Relaxed surfaces of In3SnO6 (R-3)

Miller indices refer to the conventional cell with roughly a = 9.3 Å, c = 11.2 Å. A slab's termination, or an adsorbate's site, needn't be the most stable one. Unless it was free, the lattice is the bulk crystal's, which may come from another functional.

A (0001) slab (18 In, 36 O and 6 Sn atoms), relaxed in r2SCAN with the first 20 atoms held:
60
Lattice="9.2099 0 0 4.6049 7.976 0 0 0 24.5873" pbc="T T F"
O 9.925 3.64 10.846
O 7.4 5.536 10.846
O 10.304 6.775 10.846
O 3.633 1.384 11.413
In 8.357 2.11 11.408
O 6.195 2.455 11.413
O 3.986 4.137 11.413
In 12.414 6.182 11.408
In 6.858 7.66 11.408
Sn 9.21 5.317 11.904
O 7.62 0.204 12.394
In 5.458 0.549 12.399
O 0.971 1.275 12.394
In 2.351 2.975 12.399
In 6.005 4.452 12.399
O 5.223 6.497 12.394
O 8.115 3.859 12.962
O 11.02 5.099 12.962
O 8.494 6.994 12.962
Sn 0 0 13.742
O 7.368 0.266 7.349
O 1.15 1.46 7.348
O 5.294 6.247 7.348
O 8.133 3.911 7.854
O 10.963 5.088 7.854
O 8.531 6.95 7.855
In 3.058 0.832 8.011
In 6.958 2.231 8.013
In 3.797 4.908 8.011
Sn 4.604 7.974 8.233
In 10.041 3.302 8.558
In 7.049 5.603 8.56
In 10.538 7.043 8.561
O 5.232 1.189 8.817
O 3.019 2.849 8.814
O 5.563 3.934 8.817
O 8.55 1.626 9.411
O 12.735 6.59 9.41
O 6.343 7.731 9.409
Sn 4.603 2.656 10.096
O 5.098 1.069 14.355
O 5.744 4.078 14.42
O 2.8 2.963 14.455
O 12.934 6.617 14.935
O 8.818 1.537 15.029
O 6.246 7.682 15.011
In 7.836 3.459 15.109
In 11.496 5.067 15.135
In 8.439 7.46 15.123
Sn 4.659 2.629 15.603
In 5.465 5.733 15.833
In 1.561 1.834 15.851
O 7.598 5.483 16.09
O 10.158 6.535 16.084
O 9.869 3.8 16.154
O 3.446 1.217 16.518
O 6.498 2.453 16.45
O 3.969 4.372 16.476
In 7.352 0.455 16.943
Sn 9.211 5.314 17.497

A (21-34) slab (36 In, 72 O and 12 Sn atoms), relaxed in r2SCAN with the first 40 atoms held:
120
Lattice="6.464 0 0 0.194 20.532 0 0 0 25.5556" pbc="T T F"
O 4.288 3.818 11.248
In 4.78 17.399 11.239
In 0.118 0.264 11.374
O 5.672 6.222 11.365
O 1.154 13.843 11.519
In 3.468 5.909 11.572
O 2.44 0.355 11.735
O 2.713 16.584 11.668
O 0.186 18.591 11.721
Sn 6.27 4.255 11.761
O 3.636 8.155 11.787
O 6.084 10.452 11.8
Sn 3.135 14.521 11.761
In 2.608 2.601 11.949
O 3.557 12.458 11.854
O 5.116 15.2 12.002
In 5.958 8.247 12.147
O 0.404 2.288 12.156
O 1.789 4.692 12.274
In 1.49 11.643 12.282
In 4.683 11.264 13.273
O 4.385 18.216 13.282
O 5.575 0.087 13.399
In 0.215 14.661 13.408
O 1.057 7.708 13.553
In 3.565 20.306 13.607
O 2.616 10.45 13.702
O 3.539 2.021 13.821
O 5.987 4.317 13.834
Sn 3.038 8.386 13.795
O 6.553 12.456 13.756
O 2.537 14.752 13.769
Sn 6.367 18.652 13.795
O 3.46 6.323 13.888
O 5.019 9.065 14.037
In 2.705 16.999 13.983
In 5.861 2.112 14.182
O 0.501 16.685 14.191
In 1.393 5.508 14.317
O 1.886 19.089 14.308
In 0.795 12.414 6.754
Sn 6.557 16.46 6.916
O 4.475 16.113 7.302
In 4.795 8.958 7.486
O 5.954 18.514 7.527
O 1.275 5.455 7.601
O 6.477 10.186 7.72
O 2.768 12.832 7.741
O 2.812 8.219 7.793
O 6.314 2.036 7.892
Sn 3.156 6.162 7.927
In 3.921 18.092 7.876
O 3.862 20.287 7.86
O 3.547 4.139 8.02
In 2.831 14.952 8
O 5.073 6.887 8.084
O 0.677 14.714 8.102
In 6.079 20.51 8.107
O 2.099 17.075 8.239
In 1.484 3.381 8.254
In 4.773 2.912 9.181
In 0.234 6.378 9.269
O 4.318 10.001 9.414
In 3.571 12.107 9.498
O 1.217 20.004 9.538
O 5.691 12.418 9.59
Sn 2.999 0.124 9.73
O 2.607 2.168 9.698
O 0.085 4.166 9.742
Sn 6.338 10.501 9.702
O 3.757 14.393 9.834
O 2.451 6.477 9.858
In 2.621 8.771 9.927
O 6.153 16.616 9.892
In 6.094 14.478 9.955
O 3.592 18.637 10.039
O 4.977 0.813 10.077
O 0.453 8.442 10.155
In 1.477 17.731 10.15
O 1.852 10.876 10.258
O 4.321 12.032 15.298
In 4.696 5.177 15.406
O 5.72 14.466 15.4
O 1.002 1.562 15.479
O 2.581 4.271 15.517
In 6.543 8.43 15.6
In 3.552 14.136 15.629
O 6.484 6.291 15.664
O 2.416 8.515 15.721
O 3.722 16.431 15.698
Sn 2.98 2.252 15.826
O 6.088 18.742 15.814
O 3.372 0.208 15.858
Sn 6.299 12.406 15.853
O 4.957 2.903 16.018
O 0.482 10.49 15.965
In 2.602 10.8 16.058
O 1.855 12.907 16.142
In 5.939 16.529 16.286
In 1.4 19.995 16.374
O 4.074 5.832 17.316
In 4.689 19.527 17.302
In 0.094 2.397 17.449
O 5.496 8.193 17.454
O 1.1 16.02 17.472
O 2.626 18.768 17.536
In 3.342 7.956 17.556
Sn 3.017 16.745 17.629
O 6.129 0.34 17.664
O 2.311 2.62 17.695
In 2.252 4.815 17.68
O 3.405 10.076 17.815
O 6.16 12.722 17.835
O 3.362 14.688 17.762
O 0.219 4.394 18.029
O 4.898 17.452 17.954
In 1.378 13.95 18.07
O 1.698 6.795 18.253
Sn 6.08 6.447 18.64
In 5.378 10.494 18.802

A (11-20) slab (18 In, 36 O and 6 Sn atoms), relaxed in r2SCAN with the first 23 atoms held:
60
Lattice="6.464 0 0 -0.194 9.0706 0 0 0 27.9347" pbc="T T F"
In 2.705 5.435 11.365
O 0.501 5.759 11.555
O 3.654 0.995 11.775
In 4.78 2.796 12.218
In 1.587 1.74 12.316
O 2.713 3.54 12.76
O 5.672 7.846 12.98
In 3.468 8.171 13.169
O 2.537 6.235 13.475
O 6.181 1.833 13.598
In 0.215 5.952 13.717
O 5.116 4.452 13.854
O 1.983 0.267 13.951
Sn 0 0 14.57
Sn 3.135 4.535 14.57
O 4.288 8.803 15.188
O 1.154 4.618 15.285
In 6.055 3.119 15.423
O 0.089 7.237 15.541
O 3.733 2.836 15.664
In 2.802 0.899 15.97
O 0.598 1.224 16.16
O 3.557 5.53 16.38
O 3.496 5.113 7.279
In 4.82 6.825 7.356
In 1.642 6.236 7.521
O 2.945 7.761 8.306
O 5.737 3.197 8.528
In 3.551 3.554 8.623
O 2.508 1.733 8.963
O 5.851 6.347 9.204
In 0.364 1.527 9.261
O 5.288 0.154 9.534
O 1.856 4.737 9.475
Sn 3.074 9.043 9.855
Sn 6.342 4.555 9.958
O 1.308 0.058 10.736
O 4.375 4.25 10.67
In 5.93 7.692 10.81
O 0.203 2.772 11.075
O 3.611 7.389 11.15
In 1.466 6.318 16.882
In 4.6 7.403 16.906
O 2.583 8.059 17.106
O 5.73 3.357 17.495
In 3.58 3.633 17.786
O 2.677 1.723 17.977
O 6.049 6.278 18.068
O 5.104 8.996 18.339
In 0.462 1.369 18.412
O 1.856 4.839 18.368
Sn 6.349 4.461 19.215
O 4.311 4.495 19.618
O 1.191 8.861 19.62
Sn 3.396 0.441 19.745
In 6.035 7.589 19.807
O 0.434 2.741 19.937
In 2.744 5.813 20.098
O 3.949 7.45 20.281
O 0.683 5.879 20.573

A (21-31) slab (24 In, 48 O and 8 Sn atoms), relaxed in r2SCAN with the first 33 atoms held:
80
Lattice="6.464 0 0 -0.2909 14.3641 0 0 0 25.6392" pbc="T T F"
O 3.557 4.658 10.657
O 4.922 13.039 10.827
O 2.634 0.485 11.04
O 5.769 2.17 11.087
In 0.312 0.139 11.178
In 3.565 2.417 11.371
In 1.49 5.19 11.409
Sn 2.941 12.888 11.532
In 4.683 6.222 11.655
In 2.608 8.995 11.693
In 5.861 11.273 11.886
O 0.404 9.242 11.976
O 3.539 10.927 12.024
O 0.96 12.737 12.236
O 2.616 6.753 12.406
O 1.886 3.271 12.486
O 6.084 4.868 12.653
Sn 6.367 2.82 12.986
O 0.186 0.772 13.318
O 4.385 2.368 13.486
O 3.363 13.25 13.565
O 5.019 7.266 13.735
O 2.44 9.076 13.948
O 5.575 10.762 13.995
In 0.118 8.731 14.086
In 3.371 11.009 14.279
In 1.296 13.782 14.317
Sn 3.038 7.116 14.44
In 4.78 0.449 14.563
In 2.705 3.223 14.601
In 5.958 5.5 14.794
O 0.501 3.469 14.884
O 3.636 5.155 14.932
Sn 6.068 14.191 7.017
O -0.034 12.252 7.673
O 4.185 13.826 7.805
O 3.307 10.321 7.911
O 5.316 4.495 8.057
O 2.328 6.489 8.238
Sn 3.153 4.328 8.343
O 5.59 7.841 8.271
In 0.265 5.972 8.444
In 3.431 8.243 8.487
In 1.392 11.011 8.595
In 4.539 11.885 8.674
In 2.886 0.404 8.832
O 0.686 0.816 8.872
In 6.068 2.78 9.069
O 3.882 2.24 9.176
O 1.102 4.187 9.569
O 2.49 12.548 9.555
O 1.714 9.075 9.657
O 5.926 10.623 9.795
Sn 6.218 8.596 10.084
O 0.075 6.614 10.567
O 4.254 8.173 10.627
O 1.054 6.892 14.85
O 2.679 0.997 15.259
O 1.722 11.856 15.3
O 5.893 13.36 15.361
Sn -0.227 11.359 15.922
O 0.133 9.366 16.125
O 3.828 7.468 16.238
O 4.252 10.95 16.3
O 5.151 1.48 16.369
O 2.431 3.425 16.788
O 5.518 4.779 16.846
In 0.164 2.989 16.935
In 3.484 5.392 17.141
In 4.422 9.032 17.46
In 2.544 11.819 17.48
In 5.705 14.091 17.481
Sn 3.082 1.427 17.574
O 0.402 12.243 17.661
O 3.646 13.562 17.686
In 1.152 8.177 17.841
O 0.935 1.232 17.865
O 2.544 9.792 18.059
O 2.072 6.396 18.166
O 5.826 8.426 18.721

A (0001) slab (36 In, 72 O and 12 Sn atoms), relaxed in r2SCAN:
120
Lattice="9.2099 0 0 0 15.9519 0 0 0 25.3668" pbc="T T F"
Sn 0.037 15.947 7.083
In 5.104 0.748 7.633
O 6.435 13.029 8.14
O 8.064 3.886 8.159
O 1.823 5.029 8.164
O 8.541 7.061 8.193
O 3.466 11.878 8.183
O 3.815 14.973 8.172
O 0.993 1.333 8.446
O 7.697 0.212 8.473
O 0.658 14.474 8.522
O 5.299 6.361 8.642
O 5.677 9.399 8.63
O 2.861 8.204 8.676
In 2.245 3.077 8.789
In 6.856 11.079 8.827
In 1.532 12.491 8.768
In 6.152 4.508 8.857
In 0.822 8.401 8.867
Sn 0 5.325 9.079
Sn 4.614 13.344 9.086
In 6.768 7.72 9.336
In 3.777 10.016 9.346
In 8.296 2.077 9.434
In 3.29 6.245 9.355
In 7.742 14.228 9.454
In 2.288 15.656 9.501
O 3.481 1.488 9.552
O 4 4.143 9.61
O 8.242 9.418 9.617
O 1.592 10.456 9.63
O 8.642 12.191 9.614
O 6.243 2.548 9.676
O 0.651 3.575 10.192
O 5.255 11.657 10.243
O 7.481 5.578 10.252
O 1.113 6.674 10.252
O 2.773 13.565 10.251
O 5.757 14.599 10.254
Sn 4.608 2.595 10.83
Sn 0.012 10.676 10.903
O 8.451 1.621 11.608
O 3.561 6.502 11.619
O 6.403 7.814 11.605
O 3.851 9.623 11.625
O 8.192 14.481 11.627
O 1.818 15.802 11.639
O 5.213 1.154 12.193
O 3.016 2.857 12.175
In 0.85 3.158 12.238
O 5.581 3.921 12.182
O 0.61 9.143 12.193
O 7.606 10.877 12.208
In 6.027 15.072 12.225
In 6.925 5.69 12.252
In 1.456 7.099 12.268
In 5.412 11.165 12.267
O 0.978 11.918 12.259
In 2.34 13.631 12.296
Sn 0 0 12.683
Sn 4.605 7.976 12.683
In 3.182 0.879 13.142
In 6.87 2.321 13.071
O 8.231 4.034 13.108
In 3.798 4.787 13.1
In 7.754 8.853 13.099
In 2.284 10.262 13.115
In 8.36 12.794 13.129
O 1.604 5.075 13.158
O 8.6 6.809 13.174
O 3.629 12.031 13.185
O 6.194 13.095 13.192
O 3.997 14.798 13.174
O 7.392 0.149 13.728
O 1.018 1.471 13.74
O 5.359 6.329 13.742
O 5.649 9.45 13.748
O 2.806 8.138 13.762
O 0.759 14.331 13.759
Sn 9.198 5.276 14.463
Sn 4.602 13.357 14.537
O 3.453 1.353 15.112
O 6.437 2.387 15.116
O 3.955 4.294 15.124
O 8.097 9.277 15.115
O 1.729 10.374 15.115
O 8.559 12.377 15.175
O 7.618 5.496 15.736
O 0.968 6.534 15.75
O 2.967 13.404 15.691
O 0.568 3.761 15.753
O 5.21 11.809 15.756
O 5.729 14.464 15.815
In 6.922 0.296 15.866
In 1.468 1.724 15.913
In 0.914 13.874 15.933
In 5.433 5.936 16.02
In 2.442 8.232 16.031
In 5.919 9.707 16.012
Sn 4.596 2.608 16.28
Sn 0 10.627 16.287
In 2.354 4.873 16.539
In 8.388 7.551 16.5
In 3.058 11.444 16.51
In 7.677 3.461 16.599
In 6.965 12.875 16.578
O 3.533 6.553 16.737
O 6.348 7.748 16.691
O 3.911 9.591 16.725
O 8.552 1.478 16.845
O 8.216 14.619 16.921
O 1.513 15.74 16.893
O 5.395 0.979 17.195
O 2.775 2.923 17.227
O 5.744 4.074 17.184
O 0.669 8.891 17.173
O 7.386 10.923 17.203
O 1.146 12.065 17.208
In 4.106 15.204 17.734
Sn 9.173 0.005 18.284
